Relaxed structures from a DFT study of Si vacancy in Mo3Si (Pm-3n)

They can include metastable forms and reference structures, such as a clean host or a free molecule. Learned potentials proposed many of the starting structures, and made any amorphous part.

A periodic cell (Mo96Si31), relaxed in r2SCAN:
127
Lattice="9.7678 9.7678 0 9.7678 0 9.7678 9.7678 0 -9.7678" pbc="T T T"
Si 14.649 4.881 -9.766
Mo 8.559 0 -7.326
Mo 11.002 0.026 -7.326
Mo 13.418 4.857 -7.326
Mo 15.861 4.883 -7.326
Si 17.094 7.326 -7.326
Mo 9.794 2.442 -6.118
Mo 14.626 2.442 -6.117
Mo 14.651 7.325 -6.107
Mo 19.536 7.326 -6.106
Si 9.771 0.002 -4.887
Mo 7.326 1.222 -4.885
Mo 12.21 1.233 -4.91
Mo 12.21 3.65 -4.91
Mo 17.094 3.661 -4.885
Si 9.77 4.881 -4.887
Si 14.649 4.881 -4.887
Si 19.534 4.885 -4.882
Mo 12.21 6.093 -4.885
Mo 17.094 6.105 -4.885
Mo 17.094 8.546 -4.885
Mo 21.978 8.558 -4.885
Si 14.654 9.766 -4.882
Mo 9.769 2.442 -3.675
Mo 14.651 2.442 -3.675
Mo 14.651 7.326 -3.663
Mo 19.537 7.325 -3.663
Si 12.21 2.442 -2.464
Mo 3.662 0 -2.442
Mo 6.105 0.001 -2.442
Mo 8.547 0.001 -2.442
Mo 10.99 0 -2.442
Mo 13.43 0 -2.442
Mo 15.873 0.001 -2.442
Si 7.326 2.442 -2.442
Si 17.094 2.442 -2.442
Mo 8.547 4.883 -2.442
Mo 10.99 4.883 -2.442
Mo 13.43 4.883 -2.442
Mo 15.873 4.883 -2.442
Mo 18.315 4.883 -2.442
Mo 20.758 4.883 -2.442
Si 12.21 7.325 -2.442
Si 17.094 7.326 -2.442
Si 21.978 7.326 -2.442
Mo 4.883 2.442 -1.209
Mo 9.771 2.442 -1.226
Mo 14.649 2.442 -1.226
Mo 19.536 2.442 -1.21
Mo 9.769 7.325 -1.221
Mo 14.651 7.325 -1.221
Mo 19.537 7.326 -1.222
Mo 24.419 7.326 -1.222
Si 0.003 0.002 0.002
Si 4.882 0.002 0.002
Mo 2.442 1.234 0.026
Mo 7.326 1.222 0
Mo 12.21 1.22 -0.001
Mo 17.094 1.222 0
Mo 7.326 3.661 0
Mo 12.21 3.664 -0.001
Mo 17.094 3.661 0
Mo 21.978 3.65 0.026
Si 9.766 4.886 -0.002
Si 14.654 4.885 -0.002
Si 19.538 4.881 0.002
Mo 7.326 6.105 0.001
Mo 12.21 6.11 0.002
Mo 17.093 6.105 0.001
Mo 21.978 6.093 0
Mo 17.094 8.546 0
Mo 21.978 8.542 0.002
Mo 26.861 8.546 0.001
Mo 12.21 8.559 0
Si 19.534 9.766 -0.002
Si 24.422 9.766 -0.002
Mo 4.858 2.442 1.233
Mo 9.767 2.442 1.219
Mo 14.652 2.442 1.22
Mo 19.562 2.442 1.233
Mo 9.768 7.326 1.222
Mo 14.651 7.326 1.222
Mo 19.536 7.325 1.222
Mo 24.419 7.326 1.222
Mo 3.651 0.026 2.442
Mo 6.094 0 2.442
Mo 8.542 0.002 2.442
Mo 10.988 -0.001 2.442
Mo 13.432 -0.001 2.442
Mo 15.878 0.002 2.442
Si 7.304 2.442 2.442
Si 12.21 2.442 2.442
Si 17.115 2.442 2.442
Mo 8.542 4.881 2.442
Mo 10.988 4.884 2.442
Mo 13.432 4.884 2.442
Mo 15.877 4.881 2.442
Mo 18.326 4.883 2.442
Mo 20.769 4.857 2.442
Si 12.21 7.347 2.442
Si 17.094 7.326 2.442
Si 21.978 7.304 2.442
Mo 9.767 2.442 3.663
Mo 14.652 2.442 3.664
Mo 14.651 7.326 3.661
Mo 19.536 7.325 3.661
Si 4.882 0.002 4.881
Mo 7.326 1.222 4.883
Mo 12.21 1.219 4.884
Mo 12.21 3.663 4.884
Mo 17.094 3.661 4.883
Si 14.654 4.885 4.886
Mo 12.21 6.109 4.881
Mo 17.093 6.105 4.883
Mo 17.094 8.546 4.883
Mo 21.978 8.541 4.881
Si 19.534 9.766 4.885
Mo 9.771 2.442 6.109
Mo 14.649 2.442 6.11
Mo 14.651 7.325 6.105
Mo 19.537 7.326 6.105
Mo 8.547 0.001 7.325
Mo 10.99 0 7.326
Si 12.21 2.442 7.347
Mo 13.43 4.883 7.326
Mo 15.873 4.883 7.325
Si 17.094 7.326 7.326

A periodic cell (Mo96Si31), relaxed in r2SCAN:
127
Lattice="9.7678 9.7678 0 9.7678 0 9.7678 9.7678 0 -9.7678" pbc="T T T"
Mo 12.093 2.441 -7.396
Mo 13.436 4.916 -7.33
Mo 15.866 4.874 -7.324
Si 17.088 7.314 -7.323
Mo 20.773 9.626 -7.282
Mo 18.295 9.712 -7.307
Mo 9.727 2.451 -6.271
Mo 14.665 2.439 -6.105
Mo 14.651 7.332 -6.102
Mo 19.527 7.285 -6.104
Si 9.758 0.009 -4.899
Mo 7.321 1.214 -4.894
Mo 12.205 1.207 -4.875
Mo 12.201 3.667 -4.877
Mo 17.101 3.664 -4.87
Si 14.648 4.886 -4.882
Mo 12.206 6.104 -4.887
Mo 17.09 6.101 -4.88
Mo 17.082 8.539 -4.875
Mo 21.988 8.539 -4.873
Mo 9.773 2.443 -3.738
Mo 14.647 2.443 -3.671
Mo 14.65 7.326 -3.662
Mo 19.535 7.332 -3.665
Mo 8.547 0.005 -2.452
Si 7.335 2.444 -2.46
Mo 6.102 0.003 -2.444
Mo 10.992 0 -2.45
Mo 13.444 0.001 -2.432
Mo 15.893 0.008 -2.429
Si 12.205 2.443 -2.449
Si 17.109 2.448 -2.423
Mo 8.548 4.883 -2.45
Mo 10.988 4.887 -2.446
Mo 13.434 4.884 -2.437
Mo 15.875 4.886 -2.441
Mo 18.312 4.904 -2.434
Mo 20.758 4.911 -2.445
Si 12.209 7.325 -2.442
Si 17.09 7.33 -2.44
Si 21.984 7.332 -2.439
Mo 13.423 9.764 -2.449
Mo 9.773 2.444 -1.253
Mo 4.88 2.443 -1.225
Mo 14.657 2.441 -1.221
Mo 19.547 2.517 -1.181
Mo 9.772 7.346 -1.206
Mo 14.649 7.324 -1.22
Mo 19.537 7.328 -1.222
Mo 24.422 7.332 -1.218
Si 9.77 0.013 -0.01
Si 14.677 0.007 0.004
Mo 2.437 1.19 -0.041
Mo 7.328 1.227 -0.01
Mo 12.213 1.227 -0.005
Mo 17.155 1.205 0.019
Mo 7.33 3.669 -0.009
Mo 12.211 3.665 -0.006
Mo 17.101 3.675 0
Mo 21.975 3.686 -0.043
Si 9.769 4.889 -0.008
Si 14.66 4.88 0.002
Si 19.532 4.875 0.026
Mo 7.325 6.111 -0.002
Mo 12.21 6.104 0.002
Mo 17.093 6.12 0.002
Mo 21.977 6.121 0.007
Mo 12.192 8.537 0.008
Mo 26.884 8.546 0.004
Mo 17.093 8.557 -0.004
Mo 21.981 8.561 0.001
Si 14.642 9.762 -0.008
Si 19.617 1.573 1.05
Mo 4.904 2.443 1.211
Mo 9.767 2.444 1.213
Mo 14.658 2.444 1.214
Mo 9.762 7.307 1.215
Mo 14.659 7.32 1.219
Mo 24.422 7.333 1.219
Mo 19.529 7.352 1.224
Mo 6.107 0.01 2.442
Mo 8.547 0.013 2.443
Mo 10.983 0.008 2.442
Mo 13.426 0.009 2.439
Mo 15.862 -0.001 2.44
Si 7.329 2.444 2.449
Si 12.209 2.443 2.442
Si 17.109 2.457 2.415
Mo 8.543 4.871 2.442
Mo 10.982 4.874 2.442
Mo 13.43 4.872 2.441
Mo 15.865 4.887 2.443
Mo 18.306 4.908 2.447
Si 12.225 7.285 2.448
Si 17.093 7.336 2.445
Si 21.98 7.348 2.445
Mo 13.446 9.736 2.442
Mo 20.745 4.952 2.451
Mo 9.767 2.439 3.667
Mo 14.656 2.442 3.66
Mo 14.661 7.322 3.668
Mo 19.529 7.351 3.674
Si 9.769 0.014 4.914
Si 14.646 0.002 4.881
Mo 7.336 1.222 4.9
Mo 12.205 1.222 4.89
Mo 12.206 3.662 4.888
Mo 17.09 3.668 4.874
Si 9.767 4.87 4.893
Si 14.653 4.883 4.88
Si 19.527 4.88 4.875
Mo 12.213 6.1 4.882
Mo 17.093 6.109 4.887
Mo 17.101 8.552 4.891
Mo 21.972 8.551 4.882
Si 14.659 9.766 4.894
Mo 9.771 2.447 6.143
Mo 14.648 2.442 6.1
Mo 14.659 7.327 6.109
Mo 19.535 7.328 6.12
Si 12.197 2.445 7.324
Mo 13.434 4.893 7.317
Mo 15.875 4.884 7.324
Si 17.099 7.33 7.331
Mo 18.332 9.767 7.37
Mo 20.747 9.755 7.354
Si 14.649 4.887 9.763

A periodic cell (Mo96Si31), relaxed in r2SCAN:
127
Lattice="9.7678 9.7678 0 9.7678 0 9.7678 9.7678 0 -9.7678" pbc="T T T"
Mo 9.924 0.163 -9.71
Mo 12.132 2.326 -7.5
Mo 8.532 0.008 -7.299
Mo 13.436 4.866 -7.328
Mo 15.866 4.872 -7.33
Si 17.091 7.324 -7.322
Mo 20.766 9.671 -7.222
Mo 9.74 2.42 -6.149
Mo 14.659 2.432 -6.102
Mo 14.647 7.323 -6.105
Mo 19.523 7.309 -6.099
Si 9.751 0.001 -4.865
Mo 7.308 1.215 -4.871
Mo 12.216 1.215 -4.852
Mo 12.207 3.663 -4.888
Mo 17.101 3.66 -4.88
Si 14.65 4.878 -4.884
Mo 12.208 6.096 -4.893
Mo 17.089 6.099 -4.883
Mo 17.083 8.537 -4.878
Mo 21.988 8.535 -4.854
Mo 9.767 2.438 -3.683
Mo 14.654 2.443 -3.67
Mo 14.654 7.326 -3.666
Mo 19.536 7.328 -3.662
Mo 8.546 4.878 -2.45
Mo 20.757 4.888 -2.468
Mo 13.432 9.759 -2.453
Mo 6.113 0.005 -2.437
Mo 8.55 0.002 -2.442
Si 7.326 2.442 -2.443
Si 17.096 2.449 -2.439
Si 12.208 2.452 -2.442
Mo 10.99 4.896 -2.448
Mo 13.432 4.897 -2.434
Mo 15.87 4.887 -2.44
Mo 18.307 4.898 -2.446
Si 12.22 7.339 -2.427
Si 17.092 7.332 -2.44
Si 21.981 7.31 -2.421
Mo 20.765 9.766 -2.441
Mo 23.206 9.764 -2.425
Mo 25.651 9.765 -2.435
Mo 4.873 2.449 -1.222
Mo 9.777 2.448 -1.229
Mo 14.646 2.449 -1.223
Mo 19.504 2.508 -1.213
Mo 9.763 7.336 -1.223
Mo 14.664 7.339 -1.224
Mo 19.54 7.327 -1.226
Mo 24.415 7.313 -1.221
Si 4.861 0.031 -0.001
Si 9.78 0.006 -0.004
Mo 7.335 1.226 -0.007
Mo 12.213 1.226 -0.004
Mo 17.086 1.216 0.009
Mo 21.924 3.475 -0.025
Mo 7.341 3.666 -0.006
Mo 12.209 3.696 -0.006
Mo 17.105 3.669 0.012
Si 9.787 4.9 -0.011
Si 14.643 4.899 0
Si 19.551 4.918 -0.022
Mo 21.975 6.005 -0.001
Mo 7.329 6.107 -0.006
Mo 17.096 6.119 0.002
Mo 12.212 6.217 0.002
Mo 21.976 8.521 0.001
Mo 26.865 8.541 0.003
Mo 17.099 8.555 -0.002
Mo 12.231 8.737 0.023
Si 24.423 9.759 0.001
Mo 4.916 2.439 1.204
Mo 9.768 2.45 1.211
Mo 14.646 2.446 1.212
Si 19.443 2.574 1.218
Mo 9.757 7.319 1.221
Mo 14.677 7.325 1.224
Mo 19.54 7.329 1.223
Mo 24.418 7.311 1.22
Mo 6.12 0.003 2.437
Mo 8.557 0.004 2.438
Mo 13.426 0 2.428
Si 7.33 2.439 2.448
Si 12.204 2.446 2.426
Mo 8.542 4.876 2.436
Mo 10.985 4.892 2.436
Mo 13.43 4.884 2.437
Mo 15.865 4.881 2.437
Mo 18.319 4.87 2.426
Mo 20.763 4.891 2.449
Si 12.226 7.309 2.433
Si 17.104 7.32 2.44
Si 21.979 7.309 2.421
Mo 20.759 9.763 2.436
Mo 25.63 9.764 2.44
Si 17.073 2.434 2.456
Mo 13.457 9.709 2.471
Mo 9.77 2.437 3.65
Mo 14.645 2.439 3.661
Mo 14.669 7.312 3.67
Mo 19.537 7.335 3.664
Si 9.768 0.003 4.88
Mo 7.332 1.218 4.888
Mo 12.211 1.216 4.865
Mo 12.207 3.658 4.882
Mo 17.089 3.662 4.877
Si 9.766 4.872 4.879
Si 14.652 4.875 4.88
Si 19.53 4.873 4.872
Mo 12.211 6.097 4.88
Mo 17.095 6.104 4.88
Mo 17.096 8.543 4.878
Mo 21.98 8.54 4.859
Si 14.658 9.763 4.895
Si 24.412 9.766 4.881
Mo 9.772 2.44 6.104
Mo 14.643 2.436 6.096
Mo 14.656 7.319 6.107
Mo 19.541 7.331 6.111
Mo 8.543 0.007 7.319
Si 12.199 2.403 7.343
Mo 13.434 4.866 7.311
Mo 15.875 4.88 7.321
Si 17.099 7.324 7.322
Mo 20.771 9.755 7.293
Si 14.627 4.865 9.754

A periodic cell (Mo96Si31), relaxed in r2SCAN:
127
Lattice="9.7678 9.7678 0 9.7678 0 9.7678 9.7678 0 -9.7678" pbc="T T T"
Mo 12.095 2.45 -7.412
Mo 8.537 0 -7.317
Mo 13.436 4.923 -7.333
Mo 15.868 4.887 -7.319
Si 17.086 7.331 -7.325
Mo 20.734 9.725 -7.317
Mo 9.749 2.45 -6.296
Mo 14.662 2.45 -6.097
Mo 14.649 7.34 -6.103
Mo 19.523 7.31 -6.101
Si 9.75 0.021 -4.895
Si 14.648 0.005 -4.881
Mo 7.308 1.225 -4.9
Mo 12.207 1.226 -4.881
Mo 12.207 3.675 -4.881
Mo 17.098 3.671 -4.862
Si 14.648 4.894 -4.88
Si 19.53 4.87 -4.861
Mo 12.201 6.113 -4.891
Mo 17.09 6.112 -4.879
Mo 17.084 8.552 -4.883
Mo 21.969 8.555 -4.891
Mo 9.762 2.449 -3.773
Mo 14.642 2.45 -3.663
Mo 14.647 7.332 -3.662
Mo 19.527 7.333 -3.659
Mo 3.661 -0.001 -2.45
Si 7.335 2.449 -2.465
Si 12.186 2.45 -2.453
Mo 6.101 0.008 -2.444
Mo 8.54 0.012 -2.45
Mo 10.981 0.008 -2.449
Mo 13.426 0.009 -2.438
Mo 15.867 0.009 -2.438
Si 17.112 2.449 -2.418
Mo 8.54 4.887 -2.45
Mo 10.982 4.891 -2.448
Mo 13.426 4.89 -2.438
Mo 15.867 4.89 -2.437
Mo 18.306 4.9 -2.417
Mo 20.752 4.91 -2.43
Si 12.205 7.33 -2.442
Si 17.087 7.333 -2.439
Si 21.973 7.337 -2.442
Mo 9.763 2.449 -1.254
Mo 4.885 2.449 -1.222
Mo 14.633 2.449 -1.218
Mo 9.762 7.329 -1.219
Mo 14.646 7.33 -1.222
Mo 19.53 7.337 -1.219
Mo 24.413 7.337 -1.223
Mo 19.548 2.449 -1.026
Si 4.881 0.001 -0.002
Si 9.762 0.022 -0.002
Si 14.649 0.011 0.003
Si 19.528 0.03 0.031
Mo 2.452 1.219 -0.05
Mo 7.323 1.23 -0.007
Mo 12.2 1.232 -0.003
Mo 17.086 1.231 -0.005
Mo 7.323 3.669 -0.006
Mo 12.201 3.667 -0.003
Mo 17.086 3.667 -0.005
Mo 21.988 3.68 -0.049
Si 9.762 4.877 -0.002
Si 14.649 4.888 0.004
Si 19.528 4.868 0.031
Si 24.417 4.898 -0.002
Mo 7.32 6.109 0
Mo 12.202 6.104 0.003
Mo 17.089 6.119 0.005
Mo 21.969 6.122 0.012
Mo 12.201 8.545 0.012
Mo 26.856 8.547 0.005
Mo 17.088 8.557 0
Mo 21.97 8.563 0.002
Mo 4.902 2.45 1.217
Mo 9.76 2.449 1.224
Mo 14.641 2.449 1.218
Mo 9.755 7.312 1.223
Mo 14.65 7.325 1.218
Mo 24.419 7.342 1.218
Mo 19.523 7.355 1.223
Mo 6.099 0.012 2.448
Mo 8.541 0.02 2.449
Mo 10.977 0.015 2.447
Mo 13.42 0.012 2.444
Mo 15.858 0.011 2.44
Si 12.195 2.449 2.449
Si 17.117 2.449 2.397
Mo 8.541 4.878 2.449
Mo 10.976 4.884 2.448
Mo 13.42 4.887 2.444
Mo 15.857 4.888 2.44
Si 12.206 7.316 2.442
Si 17.086 7.336 2.442
Si 21.974 7.351 2.442
Mo 13.435 9.745 2.435
Si 7.325 2.449 2.454
Mo 18.305 4.898 2.451
Mo 20.735 4.942 2.45
Mo 9.761 2.449 3.697
Mo 14.647 2.45 3.662
Mo 14.649 7.327 3.665
Mo 19.523 7.357 3.667
Si 9.762 0.029 4.907
Si 14.643 0.009 4.881
Mo 7.33 1.228 4.906
Mo 12.199 1.228 4.895
Mo 12.199 3.671 4.895
Mo 17.076 3.674 4.868
Si 14.643 4.89 4.881
Si 19.518 4.879 4.873
Mo 12.2 6.112 4.881
Mo 17.084 6.115 4.885
Mo 17.09 8.555 4.888
Mo 21.968 8.555 4.88
Mo 14.64 2.449 6.102
Mo 14.647 7.335 6.105
Mo 19.527 7.333 6.109
Mo 9.765 2.449 6.228
Si 12.184 2.45 7.323
Mo 13.429 4.9 7.317
Mo 15.869 4.891 7.324
Si 17.087 7.333 7.329
Mo 20.752 9.757 7.337
Mo 18.306 9.767 7.35
